Relaxed surfaces of PbSn2GeTe4 (R3m)

Miller indices refer to the conventional cell with roughly a = 4.4 Å, c = 43.9 Å. A slab's termination, or an adsorbate's site, needn't be the most stable one. Unless it was free, the lattice is the bulk crystal's, which may come from another functional.

A (01-18) slab (4 Ge, 4 Pb, 8 Sn and 16 Te atoms), relaxed in r2SCAN+rVV10 with the first 16 atoms held:
32
Lattice="4.4178 0 0 0 17.9149 0 0 0 24.1596" pbc="T T F"
Te 2.209 11.374 10.355
Te 2.209 15.891 10.381
Sn 0 13.769 10.462
Pb 0 0.494 10.574
Te 2.209 2.704 10.554
Te 2.209 7.221 10.58
Ge 0 9.444 10.569
Sn 0 5.096 10.66
Te 0 9.195 13.5
Te 0 13.712 13.526
Sn 2.209 11.59 13.607
Te 0 0.526 13.699
Te 0 5.042 13.725
Ge 2.209 7.265 13.714
Pb 2.209 16.23 13.719
Sn 2.209 2.917 13.805
Te 0 0.233 7.385
Te 0 13.55 7.425
Sn 2.209 16.137 7.422
Pb 2.209 2.855 7.51
Te 0 4.952 7.574
Sn 2.209 7.407 7.614
Ge 2.209 11.749 7.603
Te 0 9.404 7.672
Ge 0 5.202 16.479
Sn 0 9.449 16.49
Te 2.209 6.992 16.596
Pb 0 14.03 16.61
Sn 0 0.772 16.693
Te 2.209 11.453 16.662
Te 2.209 2.807 16.81
Te 2.209 16.148 16.818

A (11-20) slab (5 Ge, 5 Pb, 10 Sn and 20 Te atoms), relaxed in r2SCAN+rVV10:
40
Lattice="7.6519 0 0 2.5506 14.7259 0 0 0 23.2556" pbc="T T F"
Te 5.223 1.812 7.141
Pb 7.558 0.035 7.231
Te 5.19 12.531 7.17
Sn 2.414 3.893 7.337
Te 7.744 5.545 7.341
Sn 7.503 10.918 7.348
Te 2.661 8.82 7.361
Ge 4.865 7.396 7.59
Pb 6.43 14.653 9.232
Te 1.356 1.831 9.306
Sn 6.361 3.667 9.29
Ge 8.893 7.21 9.306
Sn 3.876 10.83 9.306
Te 9.04 12.662 9.299
Te 3.85 5.523 9.438
Te 6.459 8.93 9.427
Pb 7.568 0.036 11.628
Te 5.167 1.726 11.628
Sn 2.359 3.82 11.628
Te 7.729 5.482 11.628
Ge 4.831 7.448 11.628
Te 2.669 8.914 11.628
Sn 7.527 10.973 11.628
Te 5.215 12.624 11.628
Te 3.85 5.523 13.817
Te 6.459 8.93 13.829
Sn 3.876 10.83 13.95
Te 1.356 1.831 13.95
Sn 6.361 3.667 13.966
Ge 8.893 7.21 13.95
Te 9.04 12.662 13.957
Pb 6.43 14.653 14.024
Ge 4.865 7.396 15.666
Sn 2.414 3.893 15.918
Te 7.744 5.545 15.915
Te 2.661 8.82 15.895
Sn 7.503 10.918 15.908
Pb 7.558 0.035 16.025
Te 5.223 1.812 16.115
Te 5.19 12.531 16.086

A (0 1 -1 11) slab (4 Ge, 4 Pb, 8 Sn and 16 Te atoms), relaxed in r2SCAN+rVV10 with the first 12 atoms held:
32
Lattice="4.4178 0 0 2.2089 20.3384 0 0 0 25.0241" pbc="T T F"
Pb 2.209 9.792 10.808
Te 4.418 11.978 11.13
Sn 2.209 14.325 11.604
Te 4.418 16.436 11.854
Ge 2.209 18.635 12.187
Te 2.209 0.236 12.274
Sn 4.418 2.585 12.75
Te 2.209 4.695 12.998
Pb 4.418 7.153 13.578
Te 2.209 9.339 13.9
Sn 4.418 11.686 14.374
Te 2.209 13.797 14.624
Sn 4.418 7.963 7.413
Te 2.209 9.903 7.533
Pb 4.418 12.625 8.162
Te 2.209 14.683 8.42
Sn 4.418 17.063 8.973
Te 2.209 19.118 9.154
Ge 2.209 0.859 9.564
Te 4.418 2.817 9.636
Sn 2.209 5.075 10.024
Te 4.418 7.294 10.299
Ge 4.418 16.156 15.052
Te 2.209 17.969 15.063
Sn 2.209 0.015 15.349
Te 4.418 1.989 15.772
Pb 2.209 4.525 16.159
Te 4.418 6.568 16.607
Sn 2.209 9.222 16.926
Te 4.418 11.17 17.307
Ge 2.209 13.843 17.409
Te 4.418 15.575 17.728

A (01-15) slab (6 Ge, 6 Pb, 12 Sn and 24 Te atoms), relaxed in r2SCAN+rVV10 with the first 18 atoms held:
48
Lattice="8.8356 0 0 2.2089 16.0472 0 0 0 24.9528" pbc="T T F"
Ge 4.418 2.706 10.721
Ge 8.836 2.706 10.721
Te 2.209 0.528 11.168
Te 6.627 0.528 11.168
Sn 2.209 14.507 11.662
Sn 6.627 14.507 11.662
Te 4.418 12.141 12.027
Te 8.836 12.141 12.027
Pb 2.209 9.977 12.48
Pb 6.627 9.977 12.48
Te 4.418 7.47 12.784
Te 8.836 7.47 12.784
Sn 2.209 5.405 13.28
Sn 6.627 5.405 13.28
Te 4.418 3.036 13.643
Te 8.836 3.036 13.643
Ge 2.209 1.185 14.232
Ge 6.627 1.185 14.232
Ge 6.61 3.811 7.646
Te 4.445 2.147 7.831
Te 8.812 2.161 7.83
Sn 6.633 0.133 8.223
Sn 4.375 15.985 8.317
Te 2.23 13.72 8.503
Te 6.608 13.74 8.57
Pb 4.419 11.651 8.959
Pb 8.824 11.671 8.97
Te 2.204 9.087 9.324
Te 6.641 9.069 9.329
Sn 4.391 7.135 9.782
Sn 8.872 7.099 9.785
Te 2.206 4.544 10.337
Te 6.633 4.545 10.29
Te 2.218 14.964 14.632
Te 6.63 14.962 14.644
Sn 4.356 12.829 14.988
Sn 8.915 12.865 14.981
Te 2.204 10.53 15.568
Te 6.64 10.498 15.564
Pb 8.836 8.241 15.827
Pb 4.438 8.355 15.8
Te 6.62 5.933 16.268
Te 2.2 5.938 16.402
Sn 8.869 3.949 16.521
Sn 4.392 3.65 16.595
Te 2.25 1.471 16.997
Te 6.566 1.494 17.019
Ge 6.645 15.893 17.279
